Relaxed crystal structures

Ag16In16TeSe16S15 (P2), relaxed in HSEsol:
{"group": "P2", "cell": {"a": 11.816, "b": 12.008, "c": 11.579, "beta": 89.87}, "sites": [["Te", "1a", 0, 1.0071, 0], ["S", "1a", 0, 0.4905, 0], ["S", "1c", 0.5, 0.9908, 0], ["S", "1c", 0.5, 0.4936, 0], ["S", "1b", 0, 0.0093, 0.5], ["S", "1b", 0, 0.5065, 0.5], ["S", "1d", 0.5, 0.0095, 0.5], ["S", "1d", 0.5, 0.5091, 0.5], ["S", "2e", 0.2511, 0.2409, 0.501], ["S", "2e", 0.2487, 0.7395, 0.502], ["S", "2e", 0.2549, 0.2627, 0.0021], ["S", "2e", 0.2531, 0.7563, 0.0003], ["Se", "2e", 0.2568, -0.0007, 0.256], ["Se", "2e", 0.252, 0.4997, 0.2507], ["Se", "2e", 0.7483, -0.0019, 0.2532], ["Se", "2e", 0.7511, 0.5011, 0.2487], ["Se", "2e", 1.0023, 0.2539, 0.2552], ["Se", "2e", 1.0018, 0.7474, 0.2521], ["Se", "2e", 0.499, 0.2508, 0.2497], ["Se", "2e", 0.4995, 0.7501, 0.2513], ["Ag", "2e", 0.8596, 0.141, 0.1268], ["Ag", "2e", 0.8766, 0.6272, 0.1104], ["Ag", "2e", 0.3751, 0.1241, 0.112], ["Ag", "2e", 0.3765, 0.625, 0.1133], ["Ag", "2e", 0.8716, 0.3766, 0.3897], ["Ag", "2e", 0.8774, 0.8745, 0.3882], ["Ag", "2e", 0.3753, 0.3748, 0.3899], ["Ag", "2e", 0.3768, 0.8712, 0.3943], ["In", "2e", 0.134, 0.8705, 0.1306], ["In", "2e", 0.1257, 0.3761, 0.1232], ["In", "2e", 0.6244, 0.8747, 0.1228], ["In", "2e", 0.6229, 0.3779, 0.1234], ["In", "2e", 0.1269, 0.1245, 0.3782], ["In", "2e", 0.1256, 0.6224, 0.379], ["In", "2e", 0.6233, 0.1256, 0.3771], ["In", "2e", 0.6251, 0.6245, 0.3766]]}

Ag16CdIn15Se16S15I (P1), relaxed in HSEsol:
{"group": "P1", "cell": {"a": 11.827, "b": 12.011, "c": 11.596, "alpha": 90.01, "beta": 89.91, "gamma": 89.95}, "sites": [["I", "1a", 0.0002, -0.0032, 0.001], ["Cd", "1a", 0.6249, 0.6254, 0.3787], ["S", "1a", 0.0002, 0.4907, -0.0003], ["S", "1a", 0.5, 0.9926, -0.0019], ["S", "1a", 0.5004, 0.4931, 0.0001], ["S", "1a", 0.0005, 0.0097, 0.4998], ["S", "1a", -0.0001, 0.5058, 0.5008], ["S", "1a", 0.5002, 0.0103, 0.5005], ["S", "1a", 0.4973, 0.507, 0.5017], ["S", "1a", 0.2502, 0.2421, 0.5007], ["S", "1a", 0.7486, 0.2424, 0.4996], ["S", "1a", 0.2484, 0.7397, 0.5029], ["S", "1a", 0.7542, 0.7442, 0.4999], ["S", "1a", 0.2553, 0.2634, 0.004], ["S", "1a", 0.7442, 0.2636, 0.9952], ["S", "1a", 0.2527, 0.757, -0.0038], ["S", "1a", 0.7461, 0.7576, 0.0031], ["Se", "1a", 0.2594, 1.0027, 0.2573], ["Se", "1a", 0.7418, 1.0029, 0.7437], ["Se", "1a", 0.2521, 0.4998, 0.251], ["Se", "1a", 0.7489, 0.5007, 0.7478], ["Se", "1a", 0.7486, 0.9968, 0.253], ["Se", "1a", 0.2504, 0.997, 0.7456], ["Se", "1a", 0.7528, 0.5006, 0.2488], ["Se", "1a", 0.2476, 0.5002, 0.7521], ["Se", "1a", 0.0031, 0.2517, 0.2524], ["Se", "1a", 0.9961, 0.2515, 0.7477], ["Se", "1a", 0.0024, 0.7466, 0.2511], ["Se", "1a", 0.999, 0.7468, 0.75], ["Se", "1a", 0.5005, 0.2509, 0.2491], ["Se", "1a", 0.4993, 0.2501, 0.7506], ["Se", "1a", 0.4964, 0.7498, 0.2487], ["Se", "1a", 0.4997, 0.7482, 0.7492], ["Ag", "1a", 0.8493, 0.1487, 0.1339], ["Ag", "1a", 0.1491, 0.1478, 0.8666], ["Ag", "1a", 0.8733, 0.6238, 0.1112], ["Ag", "1a", 0.1244, 0.6243, 0.8899], ["Ag", "1a", 0.3773, 0.1253, 0.1112], ["Ag", "1a", 0.624, 0.1259, 0.8883], ["Ag", "1a", 0.3756, 0.6244, 0.1124], ["Ag", "1a", 0.6255, 0.6239, 0.8874], ["Ag", "1a", 0.8723, 0.376, 0.3866], ["Ag", "1a", 0.1256, 0.3748, 0.6129], ["Ag", "1a", 0.8795, 0.8731, 0.3898], ["Ag", "1a", 0.1201, 0.8725, 0.6104], ["Ag", "1a", 0.378, 0.3745, 0.3902], ["Ag", "1a", 0.6212, 0.3757, 0.6111], ["Ag", "1a", 0.381, 0.8688, 0.3949], ["Ag", "1a", 0.6207, 0.8691, 0.6058], ["In", "1a", 0.1488, 0.8601, 0.1428], ["In", "1a", 0.8524, 0.8604, 0.8584], ["In", "1a", 0.1255, 0.3778, 0.1237], ["In", "1a", 0.8736, 0.3781, 0.8766], ["In", "1a", 0.6182, 0.8748, 0.1259], ["In", "1a", 0.3779, 0.8759, 0.8752], ["In", "1a", 0.6259, 0.3806, 0.1256], ["In", "1a", 0.3774, 0.3785, 0.8771], ["In", "1a", 0.1264, 0.1257, 0.3795], ["In", "1a", 0.8733, 0.1255, 0.6194], ["In", "1a", 0.1261, 0.6209, 0.3811], ["In", "1a", 0.8728, 0.6248, 0.6177], ["In", "1a", 0.6241, 0.1261, 0.3773], ["In", "1a", 0.3756, 0.1262, 0.6219], ["In", "1a", 0.3753, 0.6206, 0.622]]}

Ag16CdIn15Se16S15At (P1), relaxed in HSEsol:
{"group": "P1", "cell": {"a": 11.841, "b": 12.02, "c": 11.597, "alpha": 90.02, "beta": 89.84, "gamma": 89.95}, "sites": [["At", "1a", -0.0001, 0.0016, 0.0015], ["Cd", "1a", 0.6244, 0.6248, 0.3786], ["S", "1a", 0.0001, 0.49, -0.0002], ["S", "1a", 0.4999, 0.9918, 0.9983], ["S", "1a", 0.5003, 0.4934, 0.0002], ["S", "1a", 0.0003, 0.009, 0.4998], ["S", "1a", -0.0003, 0.5046, 0.5008], ["S", "1a", 0.5002, 0.0095, 0.5006], ["S", "1a", 0.4971, 0.5063, 0.5019], ["S", "1a", 0.2502, 0.2412, 0.5013], ["S", "1a", 0.7483, 0.2417, 0.4994], ["S", "1a", 0.2481, 0.7388, 0.5034], ["S", "1a", 0.7542, 0.7432, 0.4993], ["S", "1a", 0.2565, 0.2636, 0.0044], ["S", "1a", 0.7427, 0.2639, 0.9949], ["S", "1a", 0.2531, 0.7559, 0.9965], ["S", "1a", 0.7456, 0.7564, 0.0029], ["Se", "1a", 0.2601, 0.0025, 0.2575], ["Se", "1a", 0.741, 0.0028, 0.7438], ["Se", "1a", 0.2522, 0.4999, 0.2508], ["Se", "1a", 0.7487, 0.5009, 0.7481], ["Se", "1a", 0.7478, 0.997, 0.2531], ["Se", "1a", 0.251, 0.9971, 0.7457], ["Se", "1a", 0.7527, 0.5008, 0.2482], ["Se", "1a", 0.2475, 0.5005, 0.753], ["Se", "1a", 0.0042, 0.2526, 0.2541], ["Se", "1a", 0.9949, 0.2525, 0.7463], ["Se", "1a", 0.003, 0.7462, 0.2521], ["Se", "1a", 0.9982, 0.7465, 0.749], ["Se", "1a", 0.5002, 0.2515, 0.2498], ["Se", "1a", 0.4993, 0.2505, 0.7502], ["Se", "1a", 0.4965, 0.7501, 0.2495], ["Se", "1a", 0.4994, 0.7485, 0.7484], ["Ag", "1a", 0.8452, 0.1545, 0.1394], ["Ag", "1a", 0.1527, 0.1533, 0.8613], ["Ag", "1a", 0.8747, 0.6245, 0.1114], ["Ag", "1a", 0.1226, 0.6252, 0.8902], ["Ag", "1a", 0.3789, 0.1255, 0.1114], ["Ag", "1a", 0.6223, 0.1261, 0.8886], ["Ag", "1a", 0.3769, 0.6248, 0.1129], ["Ag", "1a", 0.624, 0.6244, 0.8869], ["Ag", "1a", 0.8705, 0.3762, 0.3868], ["Ag", "1a", 0.1272, 0.3753, 0.6129], ["Ag", "1a", 0.8783, 0.8733, 0.3894], ["Ag", "1a", 0.1209, 0.8728, 0.6108], ["Ag", "1a", 0.3762, 0.3748, 0.391], ["Ag", "1a", 0.6224, 0.3761, 0.6107], ["Ag", "1a", 0.3795, 0.8686, 0.3955], ["Ag", "1a", 0.6224, 0.8691, 0.6055], ["In", "1a", 0.1496, 0.8593, 0.1435], ["In", "1a", 0.8516, 0.8597, 0.858], ["In", "1a", 0.1259, 0.3778, 0.1236], ["In", "1a", 0.8729, 0.3783, 0.8768], ["In", "1a", 0.6185, 0.8742, 0.1258], ["In", "1a", 0.3776, 0.8754, 0.8755], ["In", "1a", 0.6253, 0.381, 0.1259], ["In", "1a", 0.3778, 0.3789, 0.877], ["In", "1a", 0.1267, 0.1248, 0.38], ["In", "1a", 0.8728, 0.1248, 0.6191], ["In", "1a", 0.126, 0.6201, 0.3817], ["In", "1a", 0.8728, 0.6241, 0.6172], ["In", "1a", 0.6232, 0.1258, 0.3775], ["In", "1a", 0.3763, 0.1258, 0.622], ["In", "1a", 0.3753, 0.6202, 0.6223]]}

CaAg16In15Se16S15At (P1), relaxed in HSEsol:
{"group": "P1", "cell": {"a": 11.863, "b": 12.006, "c": 11.664, "alpha": 90.04, "beta": 89.84, "gamma": 89.85}, "sites": [["At", "1a", 0.0009, 0.0019, 0.0027], ["Ca", "1a", 0.6226, 0.6255, 0.3842], ["S", "1a", -0.0006, 0.4879, 0.0006], ["S", "1a", 0.4991, 0.9953, 0.9943], ["S", "1a", 0.5014, 0.4904, -0.0017], ["S", "1a", 0.0007, 0.0094, 0.4997], ["S", "1a", 0.0008, 0.5048, 0.5014], ["S", "1a", 0.5012, 0.0085, 0.501], ["S", "1a", 0.4862, 0.4992, 0.5107], ["S", "1a", 0.2498, 0.2397, 0.5014], ["S", "1a", 0.7476, 0.2416, 0.4997], ["S", "1a", 0.2476, 0.7377, 0.504], ["S", "1a", 0.7648, 0.7485, 0.5073], ["S", "1a", 0.2557, 0.2617, 0.0054], ["S", "1a", 0.7447, 0.2594, 0.9924], ["S", "1a", 0.2538, 0.7568, 0.9967], ["S", "1a", 0.7449, 0.7581, 0.0012], ["Se", "1a", 0.2604, 0.0024, 0.2592], ["Se", "1a", 0.7417, 0.0023, 0.7427], ["Se", "1a", 0.2518, 0.5005, 0.2491], ["Se", "1a", 0.7515, 0.5029, 0.7492], ["Se", "1a", 0.7474, 0.9976, 0.2517], ["Se", "1a", 0.251, 0.9979, 0.7452], ["Se", "1a", 0.7564, 0.4963, 0.2398], ["Se", "1a", 0.242, 0.4986, 0.7588], ["Se", "1a", 0.0039, 0.2546, 0.2569], ["Se", "1a", 0.9949, 0.2524, 0.7449], ["Se", "1a", 0.0038, 0.7464, 0.2512], ["Se", "1a", 1.0035, 0.7492, 0.7536], ["Se", "1a", 0.5009, 0.2515, 0.2495], ["Se", "1a", 0.4985, 0.2517, 0.7484], ["Se", "1a", 0.4913, 0.757, 0.2405], ["Se", "1a", 0.4967, 0.7473, 0.7481], ["Ag", "1a", 0.8481, 0.1555, 0.1409], ["Ag", "1a", 0.1512, 0.1535, 0.8613], ["Ag", "1a", 0.8759, 0.6275, 0.109], ["Ag", "1a", 0.1209, 0.6257, 0.8967], ["Ag", "1a", 0.3791, 0.1246, 0.1134], ["Ag", "1a", 0.6218, 0.127, 0.8832], ["Ag", "1a", 0.3779, 0.6218, 0.1097], ["Ag", "1a", 0.6227, 0.6249, 0.8865], ["Ag", "1a", 0.8675, 0.3792, 0.3891], ["Ag", "1a", 0.1287, 0.3748, 0.6123], ["Ag", "1a", 0.88, 0.8758, 0.3861], ["Ag", "1a", 0.1219, 0.8739, 0.6101], ["Ag", "1a", 0.3722, 0.3729, 0.388], ["Ag", "1a", 0.626, 0.3789, 0.6124], ["Ag", "1a", 0.3799, 0.867, 0.3971], ["Ag", "1a", 0.622, 0.8667, 0.6069], ["In", "1a", 0.1515, 0.8594, 0.1442], ["In", "1a", 0.8528, 0.861, 0.8582], ["In", "1a", 0.1256, 0.3766, 0.124], ["In", "1a", 0.8732, 0.3768, 0.8768], ["In", "1a", 0.6174, 0.8786, 0.1214], ["In", "1a", 0.3769, 0.8763, 0.8751], ["In", "1a", 0.6273, 0.3766, 0.122], ["In", "1a", 0.3763, 0.3767, 0.8776], ["In", "1a", 0.1262, 0.1249, 0.3799], ["In", "1a", 0.8729, 0.1246, 0.6187], ["In", "1a", 0.126, 0.6199, 0.3813], ["In", "1a", 0.8802, 0.626, 0.6229], ["In", "1a", 0.623, 0.1255, 0.3775], ["In", "1a", 0.3769, 0.1254, 0.6216], ["In", "1a", 0.3683, 0.6174, 0.6282]]}

Ag16ZnIn15Se16S15At (P1), relaxed in HSEsol:
{"group": "P1", "cell": {"a": 11.817, "b": 12.006, "c": 11.542, "alpha": 90.01, "beta": 89.78, "gamma": 90.02}, "sites": [["At", "1a", 0.0013, 0.999, 0.0019], ["Zn", "1a", 0.1251, 0.6201, 0.3835], ["S", "1a", -0.0002, 0.4898, 0.001], ["S", "1a", 0.5, 0.9895, -0.0002], ["S", "1a", 0.4999, 0.4949, 0.9999], ["S", "1a", 0.0004, 0.0072, 0.4998], ["S", "1a", 0.0048, 0.5089, 0.4932], ["S", "1a", 0.4991, 0.0087, 0.4996], ["S", "1a", 0.5, 0.508, 0.5004], ["S", "1a", 0.2506, 0.2411, 0.5006], ["S", "1a", 0.7499, 0.2409, 0.4979], ["S", "1a", 0.2439, 0.7335, 0.495], ["S", "1a", 0.7512, 0.7394, 0.4984], ["S", "1a", 0.2563, 0.2651, 0.0045], ["S", "1a", 0.7424, 0.264, 0.9958], ["S", "1a", 0.2536, 0.7537, 0.9984], ["S", "1a", 0.7468, 0.7537, 0.0027], ["Se", "1a", 0.2596, 0.0021, 0.2548], ["Se", "1a", 0.7408, 0.0021, 0.744], ["Se", "1a", 0.2452, 0.5072, 0.2576], ["Se", "1a", 0.7499, 0.5018, 0.748], ["Se", "1a", 0.749, 0.9964, 0.254], ["Se", "1a", 0.2499, 0.9969, 0.7464], ["Se", "1a", 0.7517, 0.5011, 0.2489], ["Se", "1a", 0.2479, 0.5007, 0.7503], ["Se", "1a", 0.0046, 0.2522, 0.2531], ["Se", "1a", 0.996, 0.2536, 0.7447], ["Se", "1a", 0.007, 0.7392, 0.2607], ["Se", "1a", 0.9986, 0.7472, 0.7455], ["Se", "1a", 0.4987, 0.2521, 0.2517], ["Se", "1a", 0.5, 0.2518, 0.7486], ["Se", "1a", 0.4983, 0.7495, 0.2521], ["Se", "1a", 0.4983, 0.7485, 0.747], ["Ag", "1a", 0.8473, 0.153, 0.138], ["Ag", "1a", 0.1515, 0.154, 0.8622], ["Ag", "1a", 0.8819, 0.6284, 0.1144], ["Ag", "1a", 0.1212, 0.6253, 0.8888], ["Ag", "1a", 0.3793, 0.1269, 0.1099], ["Ag", "1a", 0.62, 0.1262, 0.8887], ["Ag", "1a", 0.3735, 0.6208, 0.1173], ["Ag", "1a", 0.6228, 0.6252, 0.885], ["Ag", "1a", 0.8754, 0.3774, 0.39], ["Ag", "1a", 0.1259, 0.3787, 0.607], ["Ag", "1a", 0.8809, 0.8702, 0.3868], ["Ag", "1a", 0.1268, 0.8702, 0.6051], ["Ag", "1a", 0.3702, 0.3796, 0.387], ["Ag", "1a", 0.627, 0.376, 0.6098], ["Ag", "1a", 0.3729, 0.8691, 0.3981], ["Ag", "1a", 0.6218, 0.8703, 0.6051], ["In", "1a", 0.1472, 0.8531, 0.1486], ["In", "1a", 0.8532, 0.8589, 0.8578], ["In", "1a", 0.1293, 0.3818, 0.1278], ["In", "1a", 0.874, 0.3781, 0.8767], ["In", "1a", 0.6228, 0.8739, 0.1244], ["In", "1a", 0.3758, 0.8741, 0.8761], ["In", "1a", 0.6218, 0.3797, 0.1244], ["In", "1a", 0.377, 0.3799, 0.876], ["In", "1a", 0.1266, 0.124, 0.3793], ["In", "1a", 0.874, 0.1241, 0.6194], ["In", "1a", 0.6247, 0.6239, 0.3774], ["In", "1a", 0.8789, 0.6185, 0.6142], ["In", "1a", 0.6229, 0.1255, 0.3773], ["In", "1a", 0.3757, 0.1256, 0.6222], ["In", "1a", 0.3703, 0.6255, 0.6182]]}

Ag16In16PSe15S15At (P1), relaxed in HSEsol:
{"group": "P1", "cell": {"a": 11.82, "b": 12.037, "c": 11.566, "alpha": 89.94, "beta": 89.79, "gamma": 90}, "sites": [["At", "1a", 0.0013, 0.0002, 0.0011], ["P", "1a", 0.4912, 0.7495, 0.2524], ["S", "1a", -0.0001, 0.4899, 0.0003], ["S", "1a", 0.5019, 0.9891, 0.0001], ["S", "1a", 0.4992, 0.4939, 0.0004], ["S", "1a", -0.0001, 0.0081, 0.4997], ["S", "1a", 0.0012, 0.504, 0.5005], ["S", "1a", 0.4996, 0.0093, 0.4999], ["S", "1a", 0.5021, 0.5094, 0.4999], ["S", "1a", 0.2514, 0.2408, 0.5], ["S", "1a", 0.7486, 0.2398, 0.4993], ["S", "1a", 0.2485, 0.7399, 0.5032], ["S", "1a", 0.7516, 0.7379, 0.4955], ["S", "1a", 0.2572, 0.2632, 0.0048], ["S", "1a", 0.7422, 0.2648, 0.9953], ["S", "1a", 0.2539, 0.7532, 0.996], ["S", "1a", 0.7464, 0.7556, 0.0049], ["Se", "1a", 0.2609, 0.0011, 0.2589], ["Se", "1a", 0.7405, 0.0015, 0.7443], ["Se", "1a", 0.2533, 0.5018, 0.2486], ["Se", "1a", 0.7475, 0.501, 0.7489], ["Se", "1a", 0.7482, 0.9977, 0.2506], ["Se", "1a", 0.2516, 0.9973, 0.7466], ["Se", "1a", 0.7505, 0.5004, 0.2519], ["Se", "1a", 0.2495, 0.501, 0.7513], ["Se", "1a", 0.0038, 0.2531, 0.2543], ["Se", "1a", 0.995, 0.2529, 0.7458], ["Se", "1a", 0.003, 0.7465, 0.2534], ["Se", "1a", 0.997, 0.7466, 0.7465], ["Se", "1a", 0.4994, 0.2512, 0.2508], ["Se", "1a", 0.5007, 0.2512, 0.7492], ["Se", "1a", 0.5011, 0.7497, 0.7481], ["Ag", "1a", 0.8466, 0.1549, 0.1382], ["Ag", "1a", 0.153, 0.1542, 0.8609], ["Ag", "1a", 0.8755, 0.6241, 0.1127], ["Ag", "1a", 0.1215, 0.6253, 0.8883], ["Ag", "1a", 0.3799, 0.1233, 0.1107], ["Ag", "1a", 0.6209, 0.1254, 0.89], ["Ag", "1a", 0.3882, 0.6326, 0.1199], ["Ag", "1a", 0.6238, 0.6259, 0.8888], ["Ag", "1a", 0.8714, 0.3752, 0.3898], ["Ag", "1a", 0.1299, 0.3746, 0.6122], ["Ag", "1a", 0.875, 0.8749, 0.3881], ["Ag", "1a", 0.1225, 0.8739, 0.6108], ["Ag", "1a", 0.3759, 0.3779, 0.3904], ["Ag", "1a", 0.6254, 0.3756, 0.6088], ["Ag", "1a", 0.3884, 0.8631, 0.3894], ["Ag", "1a", 0.6243, 0.87, 0.6027], ["In", "1a", 0.1517, 0.8576, 0.1436], ["In", "1a", 0.8511, 0.8583, 0.8594], ["In", "1a", 0.1269, 0.3777, 0.124], ["In", "1a", 0.8731, 0.3783, 0.8766], ["In", "1a", 0.614, 0.8664, 0.1336], ["In", "1a", 0.3784, 0.8754, 0.8771], ["In", "1a", 0.6226, 0.3804, 0.1253], ["In", "1a", 0.3784, 0.3785, 0.8765], ["In", "1a", 0.1267, 0.1241, 0.3791], ["In", "1a", 0.873, 0.1235, 0.6201], ["In", "1a", 0.1277, 0.6204, 0.3812], ["In", "1a", 0.6167, 0.6325, 0.3677], ["In", "1a", 0.8732, 0.6211, 0.6171], ["In", "1a", 0.6239, 0.124, 0.3763], ["In", "1a", 0.3772, 0.1258, 0.6221], ["In", "1a", 0.3765, 0.6234, 0.6216]]}

BaAg16In16Se16S15 (P2), relaxed in HSEsol:
{"group": "P2", "cell": {"a": 11.936, "b": 12.011, "c": 11.526, "beta": 89.33}, "sites": [["Ba", "1a", 0, 1.1268, 0], ["S", "1a", 0, 0.4978, 0], ["S", "1c", 0.5, 0.9933, 0], ["S", "1c", 0.5, 0.4922, 0], ["S", "1b", 0, 0.0142, 0.5], ["S", "1b", 0, 0.5011, 0.5], ["S", "1d", 0.5, 0.0047, 0.5], ["S", "1d", 0.5, 0.5108, 0.5], ["S", "2e", 0.2539, 0.2414, 0.5137], ["S", "2e", 0.242, 0.737, 0.5068], ["S", "2e", 0.2464, 0.2637, -0.0043], ["S", "2e", 0.2586, 0.7555, 0.0029], ["Se", "2e", 0.2578, -0.0042, 0.2604], ["Se", "2e", 0.258, 0.5033, 0.2548], ["Se", "2e", 0.7516, 0.0004, 0.2484], ["Se", "2e", 0.7489, 0.499, 0.245], ["Se", "2e", 1.0236, 0.2535, 0.2525], ["Se", "2e", 1.0099, 0.7494, 0.2455], ["Se", "2e", 0.4939, 0.2468, 0.2464], ["Se", "2e", 0.5043, 0.7542, 0.2574], ["Ag", "2e", 0.8163, 0.2045, 0.2066], ["Ag", "2e", 0.8724, 0.6385, 0.1146], ["Ag", "2e", 0.3633, 0.1207, 0.1104], ["Ag", "2e", 0.384, 0.6326, 0.1157], ["Ag", "2e", 0.8765, 0.3766, 0.3794], ["Ag", "2e", 0.8878, 0.8734, 0.3831], ["Ag", "2e", 0.377, 0.3717, 0.3945], ["Ag", "2e", 0.3695, 0.8668, 0.3988], ["In", "2e", 0.1182, 0.8922, 0.1007], ["In", "2e", 0.133, 0.3942, 0.121], ["In", "2e", 0.6243, 0.8742, 0.1185], ["In", "2e", 0.6175, 0.3776, 0.1248], ["In", "2e", 0.1406, 0.1199, 0.3869], ["In", "2e", 0.1213, 0.6246, 0.3779], ["In", "2e", 0.6168, 0.1205, 0.3739], ["In", "2e", 0.628, 0.625, 0.3775]]}

Ag16In16TeSe16S15 (P1), relaxed in HSEsol:
{"group": "P1", "cell": {"a": 11.798, "b": 12.025, "c": 11.579, "alpha": 90.08, "beta": 89.93, "gamma": 89.99}, "sites": [["Se", "1a", -0.0049, 0.0124, 0.9955], ["Te", "1a", 0.9855, 0.7604, 0.2502], ["S", "1a", -0.0047, 0.5003, 0.9976], ["S", "1a", 0.4946, 1.0022, -0.0007], ["S", "1a", 0.4937, 0.5031, 0.0008], ["S", "1a", -0.0047, 0.0217, 0.5017], ["S", "1a", -0.0049, 0.5158, 0.5037], ["S", "1a", 0.4936, 0.0203, 0.4983], ["S", "1a", 0.4946, 0.5193, 0.4999], ["S", "1a", 0.2448, 0.2513, 0.5006], ["S", "1a", 0.7438, 0.2521, 0.4984], ["S", "1a", 0.2458, 0.7499, 0.5022], ["S", "1a", 0.7426, 0.7492, 0.5022], ["S", "1a", 0.2469, 0.2723, 0.0003], ["S", "1a", 0.7418, 0.2713, -0.0008], ["S", "1a", 0.2475, 0.7704, 0.9977], ["S", "1a", 0.7411, 0.7709, 0.9963], ["Se", "1a", 0.2494, 0.0129, 0.2515], ["Se", "1a", 0.7412, 0.0118, 0.7469], ["Se", "1a", 0.2476, 0.5089, 0.2502], ["Se", "1a", 0.7428, 0.5098, 0.7502], ["Se", "1a", 0.7427, 0.0114, 0.2508], ["Se", "1a", 0.2457, 0.0088, 0.747], ["Se", "1a", 0.744, 0.5095, 0.2495], ["Se", "1a", 0.2445, 0.5125, 0.7513], ["Se", "1a", 0.9947, 0.2625, 0.2516], ["Se", "1a", -0.0063, 0.2625, 0.7477], ["Se", "1a", 0.494, 0.7609, 0.2503], ["Se", "1a", -0.0059, 0.7601, 0.7488], ["Se", "1a", 0.4921, 0.2614, 0.2497], ["Se", "1a", 0.4954, 0.2613, 0.7496], ["Se", "1a", 0.4982, 0.7611, 0.7487], ["Ag", "1a", 0.8624, 0.1426, 0.1176], ["Ag", "1a", 0.1301, 0.1447, 0.8784], ["Ag", "1a", 0.8621, 0.6302, 0.1016], ["Ag", "1a", 0.1187, 0.6382, 0.8894], ["Ag", "1a", 0.3702, 0.1366, 0.1093], ["Ag", "1a", 0.6189, 0.136, 0.8884], ["Ag", "1a", 0.3686, 0.6371, 0.112], ["Ag", "1a", 0.6179, 0.634, 0.8883], ["Ag", "1a", 0.8688, 0.3872, 0.3893], ["Ag", "1a", 0.1236, 0.3854, 0.6134], ["Ag", "1a", 0.8622, 0.8922, 0.3979], ["Ag", "1a", 0.1186, 0.8844, 0.61], ["Ag", "1a", 0.3695, 0.385, 0.3909], ["Ag", "1a", 0.6196, 0.3855, 0.61], ["Ag", "1a", 0.3683, 0.8838, 0.3901], ["Ag", "1a", 0.6184, 0.8872, 0.6078], ["In", "1a", 0.1261, 0.8901, 0.1201], ["In", "1a", 0.8663, 0.8858, 0.8728], ["In", "1a", 0.1197, 0.3864, 0.1231], ["In", "1a", 0.8686, 0.3851, 0.8765], ["In", "1a", 0.6186, 0.8861, 0.1225], ["In", "1a", 0.3721, 0.8858, 0.8749], ["In", "1a", 0.6171, 0.3862, 0.1231], ["In", "1a", 0.3708, 0.3875, 0.8765], ["In", "1a", 0.1201, 0.136, 0.3768], ["In", "1a", 0.8681, 0.1372, 0.6223], ["In", "1a", 0.1228, 0.6298, 0.3823], ["In", "1a", 0.619, 0.6352, 0.3765], ["In", "1a", 0.8692, 0.6336, 0.6233], ["In", "1a", 0.6175, 0.1373, 0.3763], ["In", "1a", 0.3704, 0.136, 0.6225], ["In", "1a", 0.3717, 0.6356, 0.6244]]}
